Relaxed structures from a DFT study of Hf7P4 (C2/m)

They can include metastable forms and reference structures, such as a clean host or a free molecule. Learned potentials proposed many of the starting structures, and made any amorphous part.

A crystal (Hf7P4), relaxed in rev-vdW-DF2:
{"group": "C2/m", "cell": {"a": 15.702, "b": 3.522, "c": 14.626, "beta": 104.52}, "sites": [["Hf", "2a", 0, 0, 0], ["Hf", "2d", 0, 0.5, 0.5], ["Hf", "4i", 0.0033, 0, 0.6689], ["Hf", "4i", 0.0694, 0.5, 0.1689], ["Hf", "4i", 0.1612, 0.5, 0.9705], ["Hf", "4i", 0.1766, 0, 0.5413], ["Hf", "4i", 0.1969, 0, 0.3112], ["Hf", "4i", 0.2054, 0, 0.7975], ["P", "4i", 0.0629, 0, 0.8522], ["P", "4i", 0.1248, 0.5, 0.3995], ["P", "4i", 0.1295, 0.5, 0.6611], ["P", "4i", 0.1769, 0, 0.1112]]}
